Relaxed structures from a DFT study of Mg on Al's site at the threading screw (c-type) dislocation in AlN (P63mc)

They can include metastable forms and reference structures, such as a clean host or a free molecule. Learned potentials proposed many of the starting structures, and made any amorphous part.

The defect in the dipole's cell (Al335MgN336, net moment 1 μB), relaxed in r2SCAN:
672
Lattice="17.0646 -18.8737 2.4891 20.2065 18.8737 -2.4891 0 0 9.9566" pbc="T T T"
N 26.641 11.676 -1.415
N 17.363 11.684 -1.322
N 15.814 14.354 -1.307
N 20.45 11.694 -1.2
N 23.548 11.689 -1.232
N 18.893 14.411 -1.092
Al 14.229 9.888 -1.017
N 21.998 14.402 -1.043
Al 26.669 9.872 -0.873
Al 15.801 7.222 -0.82
Al 25.117 7.179 -0.751
Al 17.346 9.89 -0.761
Al 15.783 12.559 -0.821
N 20.438 17.107 -0.787
Al 20.45 9.887 -0.65
Al 23.56 9.882 -0.689
Al 25.115 12.573 -0.672
Al 17.35 4.503 -0.554
Al 18.9 7.191 -0.645
Al 22.009 7.185 -0.621
Al 18.89 12.588 -0.617
Al 22.003 12.582 -0.57
Al 20.456 4.494 -0.466
Al 23.573 4.482 -0.524
Al 17.32 15.278 -0.505
Al 20.442 15.276 -0.383
Al 18.907 1.807 -0.231
Al 22.016 1.801 -0.223
N 4.911 4.508 -0.103
Al 1.793 0.884 0.095
Al 4.892 0.882 0.095
Al 35.947 0.885 0.138
N 7.979 4.616 0.1
Al 14.122 -0.925 0.202
N 9.332 2.074 0.174
N 32.823 4.507 0.208
Al 26.559 -0.946 0.307
Al 7.936 0.928 0.254
Al 32.796 0.927 0.329
N 31.117 1.794 0.252
N 9.598 7.211 0.405
Al 15.77 -3.582 0.497
Al 25.079 -3.605 0.527
Al 6.452 3.597 0.485
N 11.157 9.902 0.548
N 11.066 -4.504 0.604
N 11.158 4.504 0.591
N 29.766 -4.53 0.688
Al 29.617 -1.349 0.693
Al 11.063 1.498 0.673
N 29.684 4.51 0.677
Al 12.666 -3.531 0.827
Al 7.979 6.351 0.81
N 12.709 7.207 0.763
Al 26.609 -6.334 0.893
Al 31.305 3.59 0.926
Al 9.447 3.771 0.885
N 28.179 7.193 0.877
N 14.257 9.905 0.885
Al 28.09 -3.748 0.969
N 31.388 -1.91 1.024
N 12.873 1.96 1.041
N 26.629 9.876 1.027
N 7.974 -4.49 1.06
N 26.592 4.509 1.106
N 14.283 4.554 1.1
N 15.817 7.212 1.081
N 25.074 7.192 1.146
N 17.358 9.903 1.139
N 15.803 12.61 1.077
Al 11.129 -6.289 1.182
N 9.557 -1.741 1.227
N 28.105 1.816 1.211
Al 11.118 6.305 1.17
N 23.537 9.895 1.211
N 25.087 12.594 1.231
Al 9.569 -8.998 1.321
Al 29.735 -6.305 1.284
N 17.348 4.473 1.346
Al 29.77 6.289 1.287
N 18.901 7.183 1.256
N 21.993 7.182 1.281
Al 12.672 9.001 1.322
N 20.448 9.894 1.251
N 18.901 12.607 1.283
N 21.994 12.601 1.331
N 4.896 -4.479 1.351
N 20.445 4.47 1.436
N 23.539 4.471 1.378
N 17.354 15.313 1.392
Al 9.562 -3.623 1.516
N 6.424 -1.777 1.533
Al 28.217 8.98 1.468
Al 14.22 11.695 1.48
N 20.447 15.302 1.516
Al 8.013 -6.306 1.555
Al 31.293 -3.623 1.591
N 34.364 -1.741 1.639
N 15.773 1.747 1.582
N 25.083 1.764 1.582
Al 12.705 3.68 1.561
Al 28.172 3.653 1.562
Al 14.236 6.344 1.578
Al 26.65 6.305 1.636
Al 15.785 9.008 1.626
N 3.343 -1.772 1.675
N 18.886 1.766 1.671
N 21.995 1.764 1.68
Al 25.1 8.983 1.719
Al 26.649 11.649 1.668
Al 17.335 6.296 1.816
Al 18.89 8.989 1.803
Al 21.998 8.986 1.836
Al 17.334 11.691 1.755
Al 23.55 11.681 1.846
Al 15.769 14.388 1.753
Al 6.464 -3.613 1.92
Al 29.58 1.005 1.878
Al 15.775 3.606 1.917
Al 20.445 6.29 1.913
Al 23.552 6.289 1.858
Al 20.442 11.685 1.876
N 17.306 -0.932 1.993
N 20.428 -0.927 1.982
N 23.527 -0.936 2.013
N 1.796 0.923 1.997
N 4.898 0.929 2.001
N 35.957 0.934 2.035
Al 25.107 3.603 1.956
Al 18.884 14.381 1.987
Al 21.997 14.376 2.034
Al 3.351 -3.603 2.081
N 14.098 -0.977 2.122
N 7.943 0.94 2.119
Al 18.887 3.598 2.076
Al 21.999 3.596 2.088
Al 7.877 -0.887 2.228
N 26.562 -0.945 2.156
Al 10.667 -0.72 2.205
Al 14.14 0.945 2.189
Al 26.612 0.899 2.235
N 32.811 0.977 2.223
N 18.863 -14.377 2.338
N 18.875 -3.613 2.262
N 21.99 -3.615 2.279
Al 4.887 -0.913 2.341
Al 32.74 -0.938 2.268
N 29.457 -0.708 2.328
Al 17.322 0.909 2.338
Al 20.445 17.068 2.285
N 15.738 -14.376 2.435
N 20.432 -6.296 2.442
N 15.754 -3.619 2.392
N 25.103 -3.623 2.43
Al 1.791 -0.911 2.382
Al 35.94 -0.907 2.377
Al 20.439 0.908 2.369
Al 23.548 0.906 2.355
N 10.971 0.997 2.433
N 6.472 3.621 2.391
N 17.312 -11.689 2.52
N 20.425 -11.679 2.489
N 18.873 -8.99 2.524
N 17.319 -6.301 2.495
N 23.548 -6.302 2.539
N 23.524 -11.643 2.608
N 15.765 -9.003 2.636
N 21.982 -8.977 2.556
N 14.196 -11.68 2.697
N 25.105 -8.985 2.738
N 14.208 -6.34 2.695
N 12.638 -3.683 2.732
Al 15.745 -1.769 2.731
Al 18.873 -1.782 2.666
Al 21.98 -1.783 2.682
Al 3.35 1.781 2.681
N 9.553 3.696 2.745
N 8.025 6.328 2.71
N 26.66 -6.298 2.794
N 28.204 -3.614 2.826
Al 25.062 -1.786 2.799
Al 6.432 1.785 2.779
Al 34.431 1.775 2.814
N 31.347 3.78 2.792
Al 17.312 -15.296 2.884
Al 20.417 -15.295 2.861
N 12.64 -8.994 2.891
Al 20.432 -4.479 2.915
Al 18.874 -12.598 3.038
N 11.072 -11.682 3.002
Al 17.33 -4.48 2.969
Al 23.536 -4.484 3.001
Al 9.492 1.85 3.05
Al 4.907 4.486 2.972
Al 14.205 -15.289 3.057
Al 15.771 -12.596 3.141
Al 21.97 -12.585 3.084
Al 17.333 -9.899 3.149
Al 20.427 -9.887 3.111
Al 18.882 -7.185 3.074
Al 21.979 -7.176 3.101
N 11.082 -6.303 3.084
Al 28.195 -1.73 3.079
N 11.159 6.28 3.071
Al 23.518 -9.865 3.226
N 9.531 -8.991 3.22
Al 15.791 -7.206 3.197
N 29.782 -6.256 3.182
Al 14.243 -4.539 3.179
Al 7.976 4.524 3.23
N 29.74 6.308 3.184
N 12.708 8.975 3.222
Al 14.228 -9.892 3.329
Al 25.081 -7.184 3.28
Al 26.626 -4.483 3.286
Al 12.727 -1.959 3.318
Al 31.494 2.042 3.302
Al 32.928 4.577 3.287
Al 12.669 -12.583 3.387
N 9.421 -3.727 3.386
N 28.07 3.77 3.438
N 28.19 8.99 3.368
N 14.261 11.676 3.377
Al 26.635 -9.871 3.477
Al 12.678 -7.203 3.481
N 7.953 -6.332 3.455
N 31.329 -3.472 3.518
N 12.674 3.526 3.459
N 14.251 6.275 3.473
N 26.604 6.337 3.538
Al 9.566 7.196 3.475
N 15.807 8.979 3.525
Al 11.12 -9.897 3.627
Al 28.19 -7.173 3.589
N 29.716 1.602 3.561
N 25.077 8.995 3.62
Al 11.123 9.892 3.625
N 26.631 11.669 3.57
N 15.83 14.364 3.646
Al 11.1 -4.514 3.67
Al 11.075 4.498 3.688
Al 29.775 4.503 3.743
N 17.349 6.269 3.715
N 18.903 8.976 3.704
N 21.994 8.983 3.738
N 17.364 11.679 3.653
N 23.543 11.698 3.747
Al 9.564 -7.211 3.84
Al 29.726 -4.455 3.759
N 6.424 -3.579 3.83
N 10.962 -1.377 3.801
N 15.791 3.563 3.808
N 20.445 6.271 3.814
N 23.534 6.276 3.762
N 20.45 11.693 3.778
N 25.076 3.581 3.864
Al 12.663 7.192 3.852
Al 28.218 7.198 3.949
N 18.902 14.402 3.889
N 22.002 14.405 3.936
N 3.335 -3.574 3.981
N 18.891 3.571 3.975
N 21.989 3.57 3.988
Al 14.224 9.886 3.963
N 7.9 -0.87 4.075
N 14.135 0.866 4.105
N 26.625 0.902 4.11
Al 26.66 9.873 4.11
Al 15.788 12.564 4.147
Al 7.964 -4.597 4.176
Al 9.284 -2.057 4.21
N 4.876 -0.879 4.241
N 32.846 -0.846 4.187
N 17.32 0.876 4.231
Al 28.042 2.067 4.188
Al 14.203 4.489 4.153
Al 26.613 4.591 4.231
Al 15.778 7.192 4.157
Al 25.09 7.215 4.234
Al 17.338 9.882 4.215
N 20.458 17.109 4.188
N 1.792 -0.879 4.282
N 35.965 -0.87 4.272
N 20.442 0.88 4.269
N 23.549 0.877 4.258
Al 12.476 1.77 4.266
Al 18.887 7.187 4.332
Al 20.444 9.887 4.328
Al 23.549 9.894 4.292
Al 25.113 12.58 4.307
Al 4.896 -4.505 4.429
Al 17.32 4.493 4.421
Al 21.996 7.191 4.359
Al 18.891 12.582 4.363
Al 22 12.586 4.41
Al 31.333 -1.821 4.515
Al 20.44 4.494 4.512
Al 23.547 4.498 4.457
Al 17.335 15.273 4.471
N 15.813 -1.824 4.626
N 18.903 -1.81 4.566
N 22.019 -1.808 4.584
N 3.377 1.809 4.582
Al 15.718 1.802 4.602
Al 20.449 15.277 4.595
Al 6.428 -1.811 4.669
N 25.155 -1.805 4.701
Al 34.396 -1.803 4.681
N 6.514 1.808 4.681
Al 18.876 1.805 4.74
Al 25.113 1.809 4.671
N 34.469 1.826 4.708
N 17.315 -15.261 4.785
N 20.426 -15.262 4.762
N 20.45 -4.497 4.816
Al 3.342 -1.81 4.759
Al 22 1.805 4.757
N 18.879 -12.578 4.939
N 17.338 -4.506 4.869
N 23.575 -4.497 4.904
N 9.694 1.856 4.907
N 4.937 4.499 4.875
N 14.205 -15.248 4.954
N 15.766 -12.57 5.042
N 21.988 -12.569 4.985
N 17.332 -9.894 5.049
N 20.439 -9.882 5.013
N 18.889 -7.193 4.975
N 22.001 -7.184 5.002
N 28.363 -1.813 4.98
N 23.548 -9.87 5.126
N 15.792 -7.224 5.096
N 14.27 -4.613 5.075
Al 17.356 -0.883 5.065
Al 20.455 -0.884 5.059
Al 23.571 -0.878 5.096
Al 1.82 0.883 5.077
Al 4.932 0.879 5.085
Al 36.005 0.879 5.128
N 31.629 2.088 5.141
N 8.056 4.516 5.121
Al 17.315 -17.093 5.189
N 14.216 -9.868 5.228
N 25.118 -7.193 5.178
N 26.696 -4.504 5.177
N 12.916 -2.073 5.15
Al 14.312 -0.928 5.228
Al 26.744 -0.899 5.18
Al 8.125 0.922 5.184
N 32.905 4.605 5.189
N 12.67 -12.511 5.279
Al 18.896 -3.577 5.341
Al 32.972 0.913 5.301
Al 30.01 1.268 5.334
Al 18.875 -14.395 5.417
N 26.67 -9.885 5.376
N 12.65 -7.203 5.383
Al 22.001 -3.577 5.356
N 9.611 7.196 5.373
Al 15.781 -14.389 5.515
N 11.092 -9.882 5.527
N 28.234 -7.198 5.486
Al 20.44 -6.275 5.521
Al 15.797 -3.596 5.458
Al 25.107 -3.574 5.516
Al 6.477 3.58 5.479
N 11.156 9.885 5.525
Al 17.336 -11.695 5.599
Al 20.428 -11.687 5.567
Al 18.886 -8.985 5.601
Al 21.98 -8.973 5.637
Al 17.345 -6.285 5.569
Al 23.543 -6.275 5.619
N 11.088 -4.501 5.569
N 11.18 4.501 5.582
N 29.77 4.508 5.648
Al 23.515 -11.667 5.695
Al 15.8 -8.998 5.717
N 9.536 -7.199 5.741
N 29.813 -4.501 5.651
Al 11.185 -1.499 5.651
N 12.706 7.192 5.749
Al 14.247 -11.66 5.777
Al 25.085 -8.98 5.815
Al 14.27 -6.347 5.787
Al 9.579 3.528 5.806
Al 8.018 6.295 5.781
Al 26.644 -6.283 5.863
Al 12.801 -3.77 5.861
Al 28.207 -3.535 5.852
N 28.192 7.196 5.85
N 14.258 9.889 5.862
Al 12.68 -8.992 5.968
N 9.374 -1.959 6.022
N 28.314 1.832 6.04
Al 31.432 3.706 5.971
N 14.272 4.487 6.036
N 26.643 9.893 6.01
N 15.819 12.579 6.048
Al 11.127 -11.675 6.085
Al 11.129 -6.302 6.148
N 7.963 -4.551 6.081
N 26.663 4.489 6.131
N 15.812 7.191 6.054
N 25.094 7.187 6.135
N 17.362 9.888 6.115
N 12.691 1.74 6.202
Al 11.115 6.284 6.16
Al 29.786 6.292 6.244
N 18.905 7.179 6.234
N 20.452 9.892 6.23
N 23.546 9.896 6.192
N 25.1 12.603 6.207
Al 9.572 -8.993 6.298
Al 29.735 -6.281 6.254
N 4.895 -4.471 6.33
N 17.352 4.476 6.324
N 22.002 7.178 6.261
Al 12.673 8.988 6.3
N 18.906 12.602 6.264
N 22.001 12.601 6.31
N 31.414 -1.843 6.361
N 20.457 4.469 6.414
N 23.565 4.459 6.358
Al 28.227 8.984 6.445
N 17.351 15.309 6.378
Al 9.541 -3.68 6.541
Mg 29.636 -0.901 6.541
N 15.825 1.775 6.506
Al 12.684 3.62 6.492
Al 14.232 6.301 6.533
Al 14.227 11.678 6.45
N 20.455 15.303 6.494
Al 8.008 -6.342 6.557
Al 31.31 -3.657 6.615
N 34.445 -1.762 6.578
N 6.473 -1.747 6.566
N 25.187 1.728 6.575
N 18.911 1.768 6.642
Al 28.274 3.597 6.559
Al 26.677 6.298 6.628
Al 15.784 8.992 6.599
Al 26.673 11.679 6.646
N 3.36 -1.766 6.661
N 22.031 1.762 6.66
Al 25.113 8.987 6.7
Al 17.342 11.674 6.733
Al 17.338 6.295 6.794
Al 23.565 6.282 6.838
Al 18.896 8.984 6.782
Al 22.005 8.985 6.815
Al 23.562 11.685 6.823
Al 15.792 14.338 6.752
Al 6.47 -3.606 6.9
Al 15.784 3.61 6.894
Al 25.143 3.582 6.933
Al 20.452 6.288 6.892
Al 20.449 11.684 6.855
N 17.354 -0.931 6.971
N 20.462 -0.925 6.96
N 23.589 -0.933 6.993
N 1.809 0.925 6.978
N 4.937 0.931 6.98
N 35.956 0.928 7.032
Al 18.889 14.381 6.963
Al 22.007 14.379 7.012
N 17.332 -17.062 7.09
Al 3.356 -3.599 7.064
N 26.799 -0.994 7.104
N 14.308 -0.941 7.093
N 8.147 0.976 7.105
Al 18.898 3.6 7.051
Al 22.015 3.594 7.069
N 18.892 -3.612 7.241
Al 8.107 -0.946 7.172
Al 32.908 -0.912 7.234
Al 11.578 0.721 7.181
Al 14.371 0.886 7.202
Al 26.802 0.906 7.213
N 32.832 0.931 7.175
N 18.88 -14.376 7.318
N 22.008 -3.613 7.255
Al 4.925 -0.909 7.325
Al 17.364 0.911 7.311
Al 20.466 0.909 7.346
Al 23.599 0.908 7.337
Al 20.458 17.067 7.269
N 15.767 -14.364 7.415
N 20.441 -6.297 7.421
N 15.779 -3.621 7.364
N 25.128 -3.617 7.41
N 11.279 -0.996 7.409
Al 1.807 -0.909 7.364
Al 35.97 -0.912 7.369
N 6.491 3.618 7.375
N 17.324 -11.684 7.5
N 20.437 -11.683 7.469
N 18.881 -8.991 7.502
N 21.992 -8.985 7.536
N 17.33 -6.302 7.471
N 23.557 -6.299 7.518
N 23.548 -11.674 7.592
N 15.775 -8.992 7.618
Al 18.904 -1.781 7.648
N 14.222 -11.646 7.678
N 25.109 -8.994 7.713
N 14.225 -6.325 7.688
N 12.695 -3.697 7.721
Al 22.013 -1.781 7.657
Al 25.136 -1.769 7.742
Al 3.368 1.781 7.656
Al 6.5 1.768 7.714
N 9.608 3.681 7.712
N 8.036 6.337 7.673
Al 20.435 -15.296 7.839
N 26.668 -6.318 7.756
N 28.251 -3.625 7.763
Al 15.819 -1.786 7.752
Al 34.383 1.762 7.811
Al 17.331 -15.294 7.864
N 12.647 -8.98 7.869
Al 17.345 -4.484 7.945
Al 20.445 -4.479 7.893
N 31.27 3.534 7.858
Al 14.235 -15.283 8.026
Al 18.883 -12.597 8.018
N 11.093 -11.659 7.987
N 11.087 -6.278 8.05
Al 23.549 -4.478 7.982
Al 12.756 -1.85 8.025
Al 4.914 4.478 7.953
Al 15.782 -12.588 8.121
Al 21.982 -12.594 8.066
Al 17.339 -9.896 8.13
Al 20.434 -9.89 8.091
Al 18.89 -7.186 8.053
Al 21.986 -7.18 8.079
N 29.734 6.249 8.15
N 11.162 6.3 8.062
Al 23.529 -9.884 8.202
N 9.537 -8.973 8.2
Al 15.801 -7.2 8.185
N 29.774 -6.293 8.157
Al 14.272 -4.522 8.207
Al 26.643 -4.512 8.223
N 29.609 0.599 8.151
Al 8.002 4.537 8.159
N 12.711 8.985 8.2
Al 14.238 -9.873 8.313
Al 25.084 -7.193 8.251
Al 28.095 -1.888 8.331
Al 31.201 1.676 8.259
Al 9.519 1.957 8.298
Al 32.871 4.459 8.282
N 28.194 8.967 8.345
Al 12.703 -12.538 8.378
N 9.572 -3.525 8.44
N 12.824 3.725 8.362
N 14.291 6.33 8.434
N 14.262 11.673 8.35
Al 26.635 -9.889 8.453
Al 12.682 -7.191 8.455
N 7.993 -6.275 8.453
N 31.352 -3.649 8.491
N 28.189 3.464 8.465
N 26.647 6.254 8.522
Al 9.566 7.197 8.459
N 15.819 8.996 8.5
Al 11.125 -9.882 8.609
Al 28.185 -7.196 8.569
Al 11.146 4.511 8.648
N 25.094 8.972 8.597
Al 11.121 9.884 8.605
Al 11.171 -4.497 8.667
N 29.774 -0.875 8.704
Al 29.765 4.457 8.749
N 17.363 6.279 8.696
N 23.549 6.261 8.737
N 18.909 8.979 8.683
N 22 8.978 8.716
Al 9.581 -7.192 8.831
Al 29.732 -4.519 8.752
N 6.454 -3.564 8.791
N 11.284 1.376 8.778
N 25.094 3.537 8.825
N 15.821 3.577 8.804
N 20.455 6.271 8.792
Al 12.68 7.206 8.819
Al 28.227 7.173 8.935
N 3.351 -3.573 8.962
N 14.346 0.869 9.05
N 18.91 3.572 8.95
N 22.003 3.566 8.967
Al 8.043 -4.49 9.134
Al 31.469 -1.887 9.139
N 8.112 -0.867 9.087
N 32.948 -0.828 9.113
N 26.664 0.788 9.124
Al 9.77 -1.772 9.249
N 4.928 -0.877 9.217
N 17.371 0.877 9.211
N 20.458 0.877 9.245
N 23.56 0.865 9.232
Al 12.962 2.055 9.185
Al 26.679 4.464 9.179
Al 14.282 4.594 9.152
N 1.807 -0.881 9.263
N 35.976 -0.878 9.269
Al 28.304 1.692 9.284
Al 4.925 -4.495 9.405
N 18.872 -1.81 9.549
Al 6.53 -1.804 9.585
N 21.985 -1.817 9.555
N 25.074 -1.845 9.638
N 3.345 1.81 9.555
N 6.435 1.825 9.611
Al 15.82 1.809 9.642
Al 25.149 1.778 9.637
N 20.433 -15.262 9.739
Al 3.374 -1.807 9.73
N 15.734 -1.81 9.653
Al 34.405 -1.797 9.693
N 34.352 1.818 9.716
N 17.313 -15.263 9.764
N 17.31 -4.501 9.848
N 20.432 -4.499 9.794
N 14.19 -15.273 9.927
N 18.874 -12.578 9.918
N 23.546 -4.513 9.881
N 12.552 -1.858 9.883
N 15.755 -12.58 10.021
N 21.989 -12.576 9.965
N 17.319 -9.891 10.03
N 20.432 -9.885 9.991
N 18.875 -7.192 9.954
N 21.988 -7.191 9.979
Al 20.432 -0.886 10.037
N 23.54 -9.879 10.1
N 15.762 -7.203 10.083
N 26.627 -4.602 10.122
N 14.19 -4.518 10.098
N 28.001 -2.09 10.129
Al 17.317 -0.882 10.054
Al 23.527 -0.891 10.067
Al 17.313 -17.093 10.17
N 14.199 -9.889 10.213
N 25.095 -7.222 10.151
N 12.638 -12.594 10.277
Al 18.877 -3.579 10.318
Al 21.982 -3.582 10.335
Al 18.874 -14.397 10.394
N 26.665 -9.889 10.355
N 12.634 -7.202 10.354
Al 15.762 -14.401 10.489
Al 20.425 -11.69 10.545
N 11.086 -9.902 10.508
N 28.222 -7.211 10.471
Al 20.429 -6.278 10.498
Al 17.325 -11.697 10.576
Al 18.878 -8.986 10.58
Al 21.974 -8.978 10.612
Al 17.329 -6.281 10.552
Al 23.529 -6.287 10.594
Al 23.517 -11.672 10.665
Al 15.78 -8.995 10.697
N 9.539 -7.199 10.728
Al 14.222 -11.695 10.757
Al 25.074 -8.996 10.793
Al 14.226 -6.298 10.76
Al 12.671 -8.994 10.947
Al 11.113 -11.703 11.061
N 17.293 -17.064 12.069
